Relaxed point defects in AgAlZn3TeS4 (P1)

Each is one defect in a periodic cell, named by the atoms that it adds and removes. Nearby atoms may have rearranged, and its site needn't be the most stable one. Unless it was free, the lattice is the bulk crystal's, which may come from another functional.

Zn in place of one Te atom (Ag5Al5S20Te4Zn16, charge -1, atomic moments summing to 0.5 μB), relaxed in r2SCAN:
50
Lattice="7.9603 6.724 0.0824 -3.4198 8.7142 4.7311 3.5147 -2.8885 9.5011" pbc="T T T"
Ag 7.902 6.687 0.181
Zn -0.08 3.153 1.729
S 6.692 7.859 2.087
S 2.14 3.088 2.477
Al 3.245 5.085 2.703
Zn 5.561 4.806 3.354
Te -1.198 4.765 3.522
Zn 0.036 7.086 3.844
S 2.217 6.39 4.326
Zn 6.884 6.752 4.287
S 1.272 -0.296 4.411
S 3.317 13.167 4.375
Ag 2.448 1.976 4.761
Ag 3.41 8.615 4.806
S 4.777 1.635 5.644
S -1.041 8.295 5.573
Zn 6.313 4.639 5.705
S 5.805 8.337 5.724
Zn 0.063 10.358 5.949
Zn 6.935 10.38 6.017
Zn 2.358 5.31 6.39
S 1.175 3.319 6.535
S 8.046 3.361 6.546
Zn 9.316 5.28 6.543
Zn 3.344 12.095 6.498
S 2.258 10.043 6.575
S 4.565 5.163 7.228
S 5.625 11.869 7.275
Al 4.445 0.401 7.469
Al -1.296 7.127 7.499
Al 5.494 7.18 7.631
Te 1.167 6.722 8.296
Te 7.979 6.692 8.406
Zn 1.26 2.279 8.598
Zn 8.054 2.313 8.613
Zn 2.3 9.093 8.7
S 3.409 1.501 9.178
S 4.526 8.401 9.244
Ag 4.514 3.816 9.403
Ag 5.748 10.64 9.515
S 6.892 3.464 10.294
S 8.121 10.204 10.392
Zn 1.262 5.539 10.678
Zn 8.09 5.424 10.778
S 3.461 5.214 11.27
Zn 4.623 7.21 11.259
S 0.082 7.04 12.049
S 6.839 6.988 12.042
Al 7.823 9.014 12.298
Te 3.456 8.682 13.084

Zn in place of one Te atom (Ag5Al5S20Te4Zn16, charge -3, atomic moments summing to 0.5 μB), loosely relaxed in r2SCAN:
50
Lattice="7.9603 6.724 0.0824 -3.4198 8.7142 4.7311 3.5147 -2.8885 9.5011" pbc="T T T"
Ag 7.834 6.681 0.165
Zn -0.053 3.189 1.655
S 6.713 7.97 2.015
S 2.133 3.151 2.456
Al 3.331 5.141 2.838
Zn 5.54 4.721 3.412
Te -1.197 4.774 3.497
Zn -0.038 7.121 3.893
Zn 6.719 6.611 4.227
S 1.211 -0.31 4.413
S 2.125 6.445 4.355
S 3.365 13.116 4.379
Ag 2.453 1.921 4.681
Ag 3.444 8.59 4.771
S 4.792 1.632 5.631
Zn 6.164 4.29 5.628
S -1.097 8.328 5.617
S 5.821 8.362 5.715
Zn 0.07 10.375 6.009
Zn 6.994 10.362 5.998
Zn 2.385 5.349 6.391
S 1.245 3.319 6.49
Zn 9.272 5.272 6.524
S 2.275 9.997 6.512
S 8.071 3.33 6.647
Zn 3.367 12.169 6.705
S 4.549 5.187 7.281
S 5.746 11.818 7.285
Al 4.461 0.394 7.451
Al -1.318 7.123 7.529
Al 5.501 7.19 7.595
Te 1.162 6.747 8.303
Te 7.978 6.707 8.385
Zn 1.278 2.279 8.546
Zn 2.327 9.13 8.643
Zn 8.119 2.297 8.713
S 3.434 1.554 9.118
S 4.546 8.415 9.232
Ag 4.54 3.86 9.444
Ag 5.739 10.684 9.561
S 6.884 3.472 10.326
S 8.153 10.197 10.354
Zn 8.108 5.416 10.745
Zn 1.243 5.557 10.66
S 3.43 5.244 11.3
Zn 4.621 7.229 11.252
S 6.842 6.996 12.004
S 0.062 7.051 12.037
Al 7.83 9.021 12.274
Te 3.463 8.682 13.1

Zn in place of one Ag atom (Ag4Al5S20Te5Zn16, charge +1), relaxed in r2SCAN:
50
Lattice="7.9603 6.724 0.0824 -3.4198 8.7142 4.7311 3.5147 -2.8885 9.5011" pbc="T T T"
Zn 7.946 6.735 0.103
Zn 0.05 3.369 1.677
S 6.885 8.027 1.756
S 2.229 3.176 2.526
Al 3.212 5.206 2.803
Te -1.157 4.793 3.539
Te 5.669 4.769 3.616
Zn 0.036 7.124 3.836
Zn 6.928 7.053 3.926
S 1.152 -0.333 4.411
S 2.22 6.465 4.408
S 3.435 13.341 4.447
Ag 2.316 1.934 4.773
Ag 3.442 8.688 4.781
S -1.191 8.349 5.54
S 4.696 1.514 5.635
S 5.831 8.293 5.602
Zn 0.051 10.408 5.937
Zn 5.796 3.582 5.997
Zn 6.929 10.34 6.007
S 1.164 3.337 6.534
Zn 2.336 5.316 6.455
S 2.248 10.084 6.532
Zn 3.439 12.065 6.487
S 8.004 3.283 6.6
Zn 9.178 5.255 6.56
S 4.538 5.104 7.271
S 5.641 11.841 7.288
Al -1.344 7.133 7.5
Al 5.535 7.119 7.523
Al 4.465 0.363 7.566
Te 1.123 6.782 8.294
Te 7.996 6.738 8.366
Zn 1.263 2.326 8.601
Zn 2.371 9.081 8.618
Zn 8.084 2.317 8.689
S 3.455 1.619 9.145
S 4.56 8.371 9.142
Ag 4.631 3.873 9.518
Ag 5.738 10.61 9.547
S 7.017 3.514 10.401
S 8.138 10.267 10.394
Zn 1.3 5.58 10.655
Zn 8.14 5.561 10.717
Zn 4.688 7.242 11.195
S 3.483 5.277 11.288
S 6.896 7.076 12.045
S 0.045 6.989 12.131
Al 7.89 9.099 12.304
Te 3.512 8.691 13.078

Zn in place of one Al atom (Ag5Al4S20Te5Zn16, charge -1), loosely relaxed in r2SCAN:
50
Lattice="7.9603 6.724 0.0824 -3.4198 8.7142 4.7311 3.5147 -2.8885 9.5011" pbc="T T T"
Ag 7.947 6.715 0.084
Zn 0.055 3.333 1.701
S 6.784 8.112 1.847
S 2.198 3.103 2.515
Zn 3.203 5.179 2.767
Te -1.159 4.823 3.54
Te 5.69 4.788 3.601
Zn 0.082 7.134 3.894
Zn 6.892 7.076 3.914
S 1.142 -0.313 4.376
S 2.225 6.483 4.432
S 3.358 13.178 4.419
Ag 2.311 1.949 4.761
Ag 3.422 8.684 4.791
S 4.706 1.558 5.624
S -1.047 8.327 5.588
S 5.828 8.321 5.633
Zn 5.835 3.625 5.933
Zn 0.053 10.39 5.976
Zn 6.954 10.366 5.98
Zn 2.334 5.347 6.424
S 1.179 3.345 6.55
Zn 9.184 5.289 6.509
Zn 3.454 12.084 6.508
S 8.027 3.298 6.579
S 2.272 10.092 6.563
S 4.547 5.114 7.257
S 5.68 11.849 7.288
Al 4.44 0.377 7.532
Al -1.307 7.148 7.495
Al 5.539 7.125 7.532
Te 1.142 6.755 8.324
Te 7.991 6.737 8.359
Zn 1.263 2.317 8.61
Zn 2.355 9.074 8.629
Zn 8.09 2.311 8.674
S 3.448 1.614 9.145
S 4.557 8.369 9.154
Ag 4.644 3.879 9.507
Ag 5.751 10.611 9.535
S 7.012 3.508 10.315
S 8.138 10.245 10.413
Zn 8.102 5.5 10.713
Zn 1.288 5.58 10.694
Zn 4.652 7.248 11.221
S 3.477 5.261 11.304
S 6.864 7.036 12.022
S 0.013 7.077 11.988
Al 7.864 9.042 12.316
Te 3.467 8.684 13.082

Al in place of one S atom (Ag5Al6S19Te5Zn15, charge +1), relaxed in r2SCAN:
50
Lattice="7.9603 6.724 0.0824 -3.4198 8.7142 4.7311 3.5147 -2.8885 9.5011" pbc="T T T"
Zn -0.152 3.401 1.721
S 6.746 8.083 1.861
S 2.002 3.26 2.611
Al 3.17 5.199 2.789
Te 5.661 4.444 3.387
Te -1.213 4.884 3.567
Zn 6.9 6.963 3.853
Zn 0.161 7.131 3.857
S 9.069 6.334 4.448
S 2.385 6.591 4.396
Ag 2.328 1.821 4.723
Ag 3.631 9.476 5.099
S 5.827 8.208 5.577
S -1.089 8.267 5.558
S 4.685 1.527 5.707
Zn 5.838 3.594 5.932
Zn 7.01 10.258 5.938
Zn 3.956 11.93 6.014
Zn -0.299 10.337 6.167
Zn 2.405 5.301 6.324
S 1.238 3.312 6.467
Zn 9.169 5.25 6.537
S 7.998 3.267 6.594
Al 2.058 10.542 6.789
S 4.572 5.072 7.219
S 5.844 11.804 7.316
Al -1.261 7.132 7.491
Al 5.551 7.083 7.525
Al 4.428 0.337 7.622
Te 1.202 6.691 8.249
Te 7.985 6.719 8.372
Zn 1.271 2.308 8.534
Zn 8.061 2.27 8.682
Zn 2.348 8.806 9.038
S 3.421 1.616 9.172
S 4.595 8.359 9.176
Ag 3.511 -2.762 9.467
Ag 4.611 3.871 9.486
Ag 5.732 10.616 9.568
S 8.158 10.259 10.303
S 6.983 3.478 10.375
Zn 1.314 5.548 10.685
Zn 8.077 5.522 10.739
S 3.504 5.262 11.291
Zn 4.677 7.235 11.283
S 0.025 7.067 11.929
S 6.884 7.062 12.065
Al 7.851 9.119 12.208
Te 3.467 8.631 13.204
S 6.917 10.452 13.767

Al in place of one S atom (Ag5Al6S19Te5Zn15, charge +3), loosely relaxed in r2SCAN:
50
Lattice="7.9603 6.724 0.0824 -3.4198 8.7142 4.7311 3.5147 -2.8885 9.5011" pbc="T T T"
Zn -0.159 3.325 1.669
S 6.775 8.018 1.864
S 2.265 3.163 2.56
Al 3.184 5.275 2.728
Al 4.515 2.272 3.204
Te 5.652 4.698 3.59
Te -1.153 4.798 3.566
Zn 0.057 7.108 3.8
Zn 7.071 7.347 4.016
S 1.156 -0.31 4.401
S 2.241 6.444 4.392
Ag 3.635 8.538 4.56
Ag 2.342 1.932 4.865
S -1.053 8.264 5.542
S 4.754 1.574 5.659
S 5.811 8.339 5.686
Zn -0.127 10.318 5.705
Zn 6.957 10.385 6.012
Zn 5.883 3.636 6.163
Zn 2.347 5.27 6.415
Zn 3.807 12.608 6.382
S 1.171 3.314 6.559
S 8.065 3.296 6.583
Zn 9.203 5.288 6.561
S 4.53 5.117 7.251
S 5.707 11.878 7.346
Al -1.25 7.175 7.518
Al 4.396 0.307 7.592
Al 5.582 7.096 7.572
Te 1.161 6.676 8.305
Te 8.02 6.722 8.402
Zn 1.265 2.301 8.629
Zn 2.4 8.879 8.649
Zn 8.063 2.349 8.67
S 4.581 8.395 9.132
S 3.463 1.603 9.169
Ag 4.579 3.883 9.487
Ag 5.782 10.593 9.578
S 6.967 3.528 10.344
S 8.148 10.241 10.383
Zn 1.292 5.534 10.688
Zn 8.09 5.555 10.752
Zn 4.654 7.215 11.178
S 3.486 5.261 11.276
S 0.019 7.036 11.961
S 6.827 7.055 12.045
Al 7.892 9.04 12.263
Te 3.491 8.732 13.009
S 6.849 10.339 13.809
Ag 0.098 5.831 14.188

Al in place of one S atom (Ag5Al6S19Te5Zn15, charge +5), loosely relaxed in r2SCAN:
50
Lattice="7.9603 6.724 0.0824 -3.4198 8.7142 4.7311 3.5147 -2.8885 9.5011" pbc="T T T"
Zn -0.535 3.276 1.581
S 6.669 7.931 1.84
Al 3.618 5.816 3.109
Te -1.099 4.738 3.563
Te 5.787 4.673 3.638
Zn -0.008 7.064 3.887
Zn 6.925 7.065 3.999
S 1.134 -0.341 4.333
S 2.144 6.433 4.543
S 3.507 13.153 4.478
Ag 3.485 8.542 4.81
Ag 2.355 1.6 5.187
S 4.779 1.496 5.643
S -1.103 8.227 5.584
S 5.834 8.283 5.632
Zn 0.411 9.837 5.813
Zn 5.809 3.552 6.002
Zn 6.927 10.311 6.013
Zn 9.187 5.265 6.443
S 1.185 3.321 6.483
Zn 3.548 11.975 6.459
S 8 3.298 6.585
Zn 2.343 5.279 6.585
S 2.428 9.995 6.628
S 4.587 5.088 7.231
S 5.69 11.788 7.315
Al 4.4 0.218 7.427
Al -1.28 7.06 7.525
Al 5.573 7.131 7.545
Te 8.052 6.747 8.325
Te 1.154 6.725 8.368
Zn 8.47 2.245 8.482
Zn 0.821 2.494 8.535
Zn 2.412 8.964 8.685
S 3.506 1.6 9.143
S 4.617 8.375 9.17
Al 5.636 2.029 9.526
Ag 4.178 4.383 9.48
Ag 5.756 10.628 9.554
S 6.991 3.495 10.428
S 8.104 10.279 10.482
Zn 1.231 5.594 10.701
Zn 8.137 5.819 10.701
Zn 4.832 7.126 11.037
S 3.401 5.427 11.492
S -0.062 7.002 12.025
S 6.835 7.027 12.149
Al 7.917 9.016 12.331
Te 3.437 8.681 13.307
Ag 0.111 5.841 14.227

Al in place of one S atom (Ag5Al6S19Te5Zn15, charge -1), loosely relaxed in r2SCAN:
50
Lattice="7.9603 6.724 0.0824 -3.4198 8.7142 4.7311 3.5147 -2.8885 9.5011" pbc="T T T"
Ag 0.023 0.046 0.082
Zn -0.092 3.24 1.466
S 6.608 8.069 1.849
Al 2.14 3.195 2.149
Al 3.233 5.331 2.723
Te -1.199 4.8 3.427
Te 5.71 4.826 3.611
Zn 0.07 7.047 3.858
Zn 6.942 7.102 3.924
Ag 2.615 1.849 4.3
S 1.163 -0.378 4.384
S 2.295 6.577 4.403
S 3.334 13.23 4.44
Ag 3.572 8.732 4.726
S -1.016 8.184 5.591
S 4.806 1.514 5.675
S 5.877 8.305 5.665
Zn 6.97 10.387 5.86
Zn 5.827 3.632 5.964
S 1.253 3.298 6.223
Zn 2.353 5.323 6.367
Zn 9.2 5.273 6.548
Zn 3.458 12.069 6.501
S 8.009 3.292 6.63
S 2.482 9.981 6.612
Zn 0.186 9.959 6.651
S 4.537 5.124 7.262
S 5.689 11.766 7.284
Al -1.309 7.052 7.508
Al 4.433 0.403 7.604
Al 5.536 7.128 7.578
Te 1.179 6.719 8.305
Te 7.99 6.788 8.338
Zn 1.198 2.415 8.365
Zn 8.039 2.3 8.726
Zn 2.477 9.03 8.704
S 3.295 1.718 9.025
S 4.6 8.31 9.293
Ag 4.547 3.885 9.537
Ag 5.703 10.61 9.568
S 6.962 3.66 10.309
S 8.126 10.272 10.333
Zn 1.261 5.583 10.701
Zn 8.002 5.662 10.722
S 3.445 5.302 11.35
Zn 4.555 7.299 11.459
S 0.029 7.084 12.022
S 6.806 7.149 12.073
Al 7.842 9.147 12.293
Te 3.343 8.687 13.494

Al in place of one S atom (Ag5Al6S19Te5Zn15, charge -3), loosely relaxed in r2SCAN:
50
Lattice="7.9603 6.724 0.0824 -3.4198 8.7142 4.7311 3.5147 -2.8885 9.5011" pbc="T T T"
Zn 0.028 3.363 1.74
S 6.84 8.092 1.856
S 2.225 3.124 2.455
Al 3.247 5.113 2.744
Te 5.714 4.699 3.495
Te -1.185 4.808 3.562
Zn 6.911 6.985 3.896
Zn 0.064 7.093 3.896
S 2.241 6.343 4.334
S 1.17 -0.37 4.368
Ag 2.345 1.883 4.682
Ag 3.644 8.678 4.749
S -1.166 8.213 5.547
S 6.111 8.226 5.675
S 4.644 1.732 5.84
Zn 5.739 3.853 6.004
Zn 0.182 10.135 6.033
Zn 6.987 10.326 6.024
Zn 3.635 11.742 6.199
S 1.225 3.283 6.528
Zn 2.29 5.29 6.474
S 7.944 3.371 6.605
Zn 9.168 5.375 6.62
Al 2.442 9.737 6.651
Al 4.324 7.762 7.132
S 4.471 5.367 7.249
S 5.8 11.835 7.337
Al -1.209 7.108 7.515
Al 4.447 0.415 7.627
Te 7.892 6.735 8.371
Te 1.21 6.834 8.368
Zn 1.234 2.184 8.589
Zn 8.042 2.241 8.624
Zn 2.66 9.503 8.983
S 3.457 1.661 9.231
Ag 4.641 3.985 9.411
S 4.694 8.349 9.367
Ag 11.414 3.875 9.508
Ag 5.702 10.669 9.595
S 7.008 3.476 10.359
S 8.151 10.22 10.37
Zn 8.209 5.549 10.595
Zn 1.284 5.566 10.64
S 3.473 5.216 11.328
Zn 4.711 7.154 11.314
S 6.95 6.985 12.045
S 0.044 7.122 11.951
Al 7.846 9.054 12.27
Te 3.451 8.612 13.134
S 6.863 10.366 13.797

Al in place of one S atom (Ag5Al6S19Te5Zn15, charge +2, atomic moments summing to 0.5 μB), loosely relaxed in r2SCAN:
50
Lattice="7.9603 6.724 0.0824 -3.4198 8.7142 4.7311 3.5147 -2.8885 9.5011" pbc="T T T"
Ag 7.917 6.694 0.095
Zn -0.189 3.395 1.703
S 6.756 8.053 1.887
S 2.028 3.246 2.498
Al 3.085 5.229 2.727
Te 5.599 4.656 3.53
Te -1.251 4.851 3.593
Zn 0.03 7.135 3.858
Zn 7.024 7.253 4.005
S 1.175 -0.269 4.408
S 2.217 6.447 4.42
Ag 3.729 8.405 4.496
Ag 2.511 2.023 4.641
S -1.068 8.333 5.571
S 4.722 1.54 5.672
S 5.838 8.306 5.714
Zn -0.173 10.451 5.839
Zn 6.959 10.38 6
Zn 5.815 3.595 6.084
Zn 3.887 12.701 6.381
S 1.182 3.289 6.488
Zn 2.317 5.278 6.454
Zn 9.195 5.284 6.53
S 8.004 3.313 6.568
S 4.527 5.102 7.252
S 5.756 11.917 7.358
Al -1.209 7.227 7.535
Al 4.357 0.332 7.582
Al 5.601 7.054 7.592
Al 1.558 10.742 7.595
Te 1.225 6.774 8.321
Te 8.03 6.702 8.39
Zn 1.236 2.32 8.578
Zn 7.985 2.339 8.651
Zn 2.629 8.91 8.787
S 3.399 1.612 9.166
S 4.745 8.317 9.252
Ag 4.562 3.853 9.486
Ag 5.755 10.632 9.585
S 6.948 3.522 10.36
S 8.137 10.241 10.376
Zn 1.278 5.555 10.695
Zn 8.085 5.542 10.753
S 3.465 5.231 11.297
Zn 4.661 7.166 11.282
S 0.001 7.028 11.992
S 6.85 7.038 12.085
Al 7.841 9.061 12.27
Te 3.427 8.713 13.04
S 6.78 10.336 13.819

Al in place of one S atom (Ag5Al6S19Te5Zn15, charge -2, atomic moments summing to 0.5 μB), loosely relaxed in r2SCAN:
50
Lattice="7.9603 6.724 0.0824 -3.4198 8.7142 4.7311 3.5147 -2.8885 9.5011" pbc="T T T"
Zn 0.056 3.34 1.692
S 6.855 8.08 1.796
S 2.26 3.088 2.431
Al 3.22 5.104 2.721
Te -1.157 4.787 3.536
Te 5.685 4.773 3.585
Zn 0.014 7.103 3.841
Zn 6.982 7.05 3.85
S 2.193 6.315 4.311
S 1.183 -0.35 4.359
S 3.325 13.075 4.48
Ag 2.323 1.934 4.708
Ag 3.596 8.493 4.701
S -1.185 8.243 5.501
S 6.094 8.262 5.609
S 4.672 1.758 5.789
Zn 0.183 10.169 5.915
Zn 6.983 10.354 5.999
Zn 5.758 3.858 6.089
Zn 2.254 5.29 6.468
S 1.198 3.287 6.563
S 7.968 3.373 6.636
Zn 9.169 5.388 6.617
Al 2.391 9.525 6.622
Zn 3.503 11.766 6.659
Al 4.433 7.709 7.114
S 4.434 5.362 7.271
S 5.788 11.832 7.35
Al -1.237 7.142 7.471
Al 4.446 0.416 7.578
Te 1.215 6.926 8.287
Te 7.875 6.745 8.359
Zn 1.216 2.19 8.63
Zn 8.109 2.237 8.658
Zn 2.852 9.736 8.978
S 3.464 1.654 9.192
S 4.734 8.384 9.32
Ag 4.654 3.942 9.428
Ag 5.74 10.707 9.633
S 7.024 3.469 10.356
S 8.151 10.233 10.436
Zn 1.275 5.613 10.598
Zn 8.202 5.562 10.599
S 3.462 5.24 11.276
Zn 4.715 7.166 11.279
S 0.038 7.117 11.944
S 6.931 6.963 12.071
Al 7.851 9.029 12.34
Te 3.461 8.635 13.08
Ag 7.921 12.466 14.184

Al in place of one Te atom (Ag5Al6S20Te4Zn15, charge +1), loosely relaxed in r2SCAN:
50
Lattice="7.9603 6.724 0.0824 -3.4198 8.7142 4.7311 3.5147 -2.8885 9.5011" pbc="T T T"
Zn -0.165 3.305 1.62
S 6.69 7.993 1.886
S 1.976 3.123 2.464
Al 3.186 5.065 2.766
Te -1.206 4.829 3.533
Al 5.185 3.783 3.643
Zn 0.055 7.142 3.821
Zn 7.128 7.43 4.029
S 2.22 6.419 4.368
Ag 3.7 8.41 4.443
S 3.377 13.229 4.415
S 9.085 6.369 4.495
Ag 2.348 1.963 4.697
Ag -3.365 8.733 4.751
S -0.991 8.347 5.574
S 4.68 1.591 5.652
S 5.827 8.362 5.691
Zn 6.223 3.826 5.758
Zn -0.082 10.478 5.912
Zn 6.998 10.431 5.996
Zn 3.813 11.864 6.143
Zn 2.426 5.306 6.416
S 1.202 3.343 6.512
Zn 9.255 5.298 6.604
S 8.193 3.282 6.7
S 2.08 10.612 6.956
S 4.649 5.096 7.157
S 5.72 11.866 7.357
Al 4.399 0.41 7.543
Al -1.267 7.194 7.487
Al 5.542 7.1 7.582
Te 1.19 6.772 8.268
Te 7.993 6.74 8.401
Zn 1.241 2.341 8.587
Zn 8.052 2.304 8.76
Zn 2.353 9.055 8.766
S 3.4 1.638 9.15
S 4.556 8.39 9.163
Ag 4.597 3.912 9.413
Ag 5.742 10.583 9.594
S 6.928 3.479 10.402
S 8.15 10.281 10.379
Zn 1.293 5.609 10.67
Zn 8.018 5.513 10.752
Zn 4.622 7.249 11.219
S 3.482 5.265 11.26
S 0.062 7.075 12.022
S 6.827 7.093 12.048
Al 7.855 9.102 12.268
Te 3.452 8.721 13.062

Al in place of one Te atom (Ag5Al6S20Te4Zn15, charge +3), loosely relaxed in r2SCAN:
50
Lattice="7.9603 6.724 0.0824 -3.4198 8.7142 4.7311 3.5147 -2.8885 9.5011" pbc="T T T"
Zn -0.104 3.342 1.659
S 6.753 8.043 1.847
S 2.136 3.137 2.487
Al 2.721 5.273 2.583
Te -1.2 4.838 3.58
Zn 0.028 7.171 3.848
Zn 7.005 7.477 3.992
Al 7.53 4.189 4.293
S 2.258 6.463 4.385
S 3.366 13.26 4.379
S 8.882 6.155 4.451
Ag 2.322 2.138 4.789
Ag 3.293 8.808 4.811
S -1.043 8.399 5.537
S 4.637 1.571 5.563
S 5.692 8.306 5.637
Zn 5.626 3.677 5.741
Zn 0.045 10.459 5.844
Zn 6.889 10.292 5.939
Zn 3.473 11.904 6.182
Zn 2.281 5.286 6.436
S 1.07 3.328 6.561
S 8.01 3.323 6.559
S 2.182 10.167 6.631
Zn 9.267 5.269 6.777
S 4.502 5.062 7.2
S 5.549 11.949 7.338
Al -1.226 7.211 7.407
Al 4.41 0.422 7.512
Al 5.512 7.06 7.533
Te 1.156 6.752 8.302
Te 7.956 6.734 8.421
Zn 1.241 2.318 8.628
Zn 8.081 2.188 8.652
Zn 2.359 9.059 8.653
S 3.42 1.631 9.145
S 4.54 8.353 9.116
Ag 4.706 3.82 9.505
Ag 5.751 10.523 9.604
S 7.118 3.454 10.388
S 8.131 10.271 10.388
Zn 1.323 5.56 10.658
Zn 8.071 5.593 10.798
S 3.514 5.223 11.249
Zn 4.655 7.211 11.16
S 0.082 7.081 11.969
S 6.82 7.068 12.061
Al 7.847 9.071 12.272
Te 3.448 8.676 12.994
Ag 0.118 5.869 14.192

Al in place of one Te atom (Ag5Al6S20Te4Zn15, charge +5), loosely relaxed in r2SCAN:
50
Lattice="7.9603 6.724 0.0824 -3.4198 8.7142 4.7311 3.5147 -2.8885 9.5011" pbc="T T T"
Zn -0.111 3.364 1.698
S 6.751 8.058 1.842
S 2.136 3.186 2.463
Al 2.63 5.34 2.555
Te -1.194 4.875 3.587
Zn 0.054 7.224 3.812
Zn 6.946 7.474 3.97
S 3.39 13.295 4.34
S 8.876 6.142 4.431
S 2.262 6.545 4.363
Ag 2.421 2.385 4.765
Ag 3.27 8.918 4.844
S -1.051 8.476 5.45
S 4.603 1.547 5.607
S 5.661 8.293 5.621
Zn 6.989 10.174 5.837
Zn 0.034 10.508 5.837
Zn 3.517 11.834 6.03
Zn 5.606 3.389 6.445
Zn 2.23 5.352 6.37
S 7.933 3.299 6.472
S 1.103 3.358 6.578
S 2.152 10.248 6.678
Zn 9.233 5.335 6.902
S 4.451 5.125 7.19
S 5.572 11.956 7.227
Al -1.21 7.293 7.281
Al 4.355 0.375 7.545
Al 5.498 7.09 7.535
Te 1.099 6.795 8.259
Te 7.912 6.783 8.45
Zn 1.286 2.332 8.621
Zn 2.296 9.079 8.654
Zn 8.081 2.024 8.944
S 4.45 8.326 9.11
S 3.426 1.622 9.168
Al 4.972 12.681 9.207
Ag 4.656 3.83 9.432
Ag 3.512 -2.817 9.477
Ag 5.953 10.136 9.588
S 7.055 3.505 10.35
S 8.2 10.304 10.391
Zn 1.337 5.625 10.631
Zn 8.077 5.601 10.828
S 3.51 5.235 11.203
Zn 4.662 7.204 11.162
S 0.045 7.044 11.97
S 6.817 7.085 12.062
Al 7.863 9.071 12.251
Te 3.417 8.665 12.959

Al in place of one Te atom (Ag5Al6S20Te4Zn15, charge -1, atomic moments summing to 0.9 μB), relaxed in r2SCAN:
50
Lattice="7.9603 6.724 0.0824 -3.4198 8.7142 4.7311 3.5147 -2.8885 9.5011" pbc="T T T"
Ag 7.934 6.726 0.104
Zn -0.017 3.302 1.666
S 6.761 8.052 1.908
S 2.159 3.155 2.474
Al 3.313 5.137 2.759
Te -1.178 4.803 3.531
Al 5.63 4.769 3.614
Zn 0.045 7.121 3.86
Zn 6.884 6.926 3.995
S 1.203 -0.29 4.389
S 2.217 6.441 4.351
S 3.371 13.174 4.435
Ag 2.391 1.979 4.733
Ag 3.409 8.666 4.808
S 4.757 1.598 5.633
S -1.038 8.327 5.585
S 5.823 8.322 5.644
Zn 6.006 3.725 5.803
Zn 0.051 10.394 5.968
Zn 6.943 10.365 5.997
Zn 2.358 5.325 6.39
S 1.18 3.333 6.523
Zn 9.219 5.28 6.509
Zn 3.436 12.125 6.549
S 8.104 3.28 6.642
S 2.266 10.116 6.578
S 4.565 5.114 7.194
S 5.682 11.861 7.303
Al 4.449 0.391 7.51
Al 5.525 7.125 7.532
Al -1.289 7.151 7.503
Te 1.173 6.751 8.292
Te 7.982 6.713 8.366
Zn 1.244 2.302 8.586
Zn 2.35 9.09 8.649
Zn 8.105 2.293 8.717
S 3.429 1.605 9.13
S 4.556 8.377 9.156
Ag 4.57 3.901 9.435
Ag 5.748 10.616 9.541
S 6.928 3.504 10.327
S 8.146 10.238 10.401
Zn 8.104 5.489 10.738
Zn 1.28 5.585 10.674
Zn 4.65 7.251 11.214
S 3.471 5.266 11.288
S 6.853 7.029 12.035
S 0.04 7.078 11.996
Al 7.848 9.045 12.308
Te 3.473 8.683 13.082

Al in place of one Te atom (Ag5Al6S20Te4Zn15, charge -3), loosely relaxed in r2SCAN:
50
Lattice="7.9603 6.724 0.0824 -3.4198 8.7142 4.7311 3.5147 -2.8885 9.5011" pbc="T T T"
Ag 7.896 6.685 0.146
Zn 0.033 3.366 1.64
S 6.795 8.165 1.853
S 2.187 3.186 2.467
Al 3.424 5.132 2.877
Te -1.16 4.822 3.527
Al 5.702 4.771 3.642
Zn 6.677 6.893 3.92
Zn 0.019 7.15 3.914
S 1.187 -0.281 4.397
S 2.179 6.453 4.369
S 3.417 13.121 4.392
Ag 2.421 1.935 4.685
Ag 3.463 8.618 4.776
S -1.062 8.343 5.628
S 4.75 1.511 5.656
Zn 5.916 3.719 5.726
S 5.847 8.417 5.696
Zn 0.089 10.385 6.02
Zn 6.996 10.411 6.039
Zn 2.416 5.353 6.405
S 1.253 3.342 6.486
Zn 9.2 5.251 6.466
S 2.288 10.017 6.526
S 8.059 3.278 6.685
Zn 3.294 12.22 6.669
S 4.567 5.178 7.304
S 5.724 11.858 7.301
Al 4.46 0.32 7.511
Al -1.312 7.148 7.545
Al 5.531 7.186 7.543
Te 1.175 6.748 8.303
Te 8.003 6.722 8.349
Zn 1.301 2.294 8.53
Zn 2.357 9.097 8.627
Zn 8.176 2.293 8.744
S 3.481 1.628 9.089
S 4.573 8.416 9.199
Ag 4.643 3.911 9.497
Ag 5.747 10.696 9.564
S 8.18 10.208 10.348
S 6.973 3.476 10.369
Zn 8.128 5.471 10.717
Zn 1.277 5.568 10.66
Zn 4.653 7.255 11.232
S 3.46 5.272 11.32
S 0.024 7.021 12.017
S 6.871 7.019 12.006
Al 7.874 9.035 12.269
Te 3.485 8.673 13.11

Al in place of one Te atom (Ag5Al6S20Te4Zn15, charge +2, atomic moments summing to 0.5 μB), relaxed in r2SCAN:
50
Lattice="7.9603 6.724 0.0824 -3.4198 8.7142 4.7311 3.5147 -2.8885 9.5011" pbc="T T T"
Zn -0.154 3.349 1.638
S 6.735 8.024 1.876
S 2.035 3.146 2.46
Al 3.165 5.115 2.79
Te -1.184 4.85 3.546
Al 4.976 3.518 3.728
Zn 0.068 7.164 3.812
Zn 7.153 7.499 4.026
S 1.132 -0.316 4.403
S 2.24 6.44 4.388
Ag 3.709 8.448 4.446
S 3.381 13.254 4.37
Ag 2.389 1.988 4.679
Ag -3.352 8.753 4.729
S 4.716 1.579 5.63
S -0.989 8.353 5.56
S 5.829 8.372 5.691
Zn -0.068 10.459 5.873
Zn 5.987 3.706 6.034
Zn 6.985 10.443 6.006
Zn 3.789 11.897 6.106
Zn 2.356 5.317 6.438
S 1.196 3.331 6.499
S 8.112 3.297 6.618
Zn 9.225 5.298 6.57
S 2.104 10.559 6.927
S 4.584 5.124 7.213
S 5.685 11.896 7.344
Al -1.279 7.212 7.478
Al 4.396 0.377 7.568
Al 5.583 7.111 7.576
Te 1.17 6.775 8.285
Te 8.015 6.724 8.401
Zn 1.247 2.336 8.58
Zn 8.077 2.316 8.703
Zn 2.413 8.995 8.724
S 3.421 1.647 9.144
S 4.594 8.387 9.159
Ag 4.652 3.88 9.469
Ag 5.764 10.591 9.569
S 7.009 3.459 10.425
S 8.151 10.281 10.358
Zn 1.301 5.59 10.674
Zn 8.054 5.53 10.771
S 3.498 5.274 11.249
Zn 4.645 7.252 11.212
S 0.04 7.07 11.991
S 6.841 7.099 12.045
Al 7.874 9.106 12.248
Te 3.464 8.727 13.044
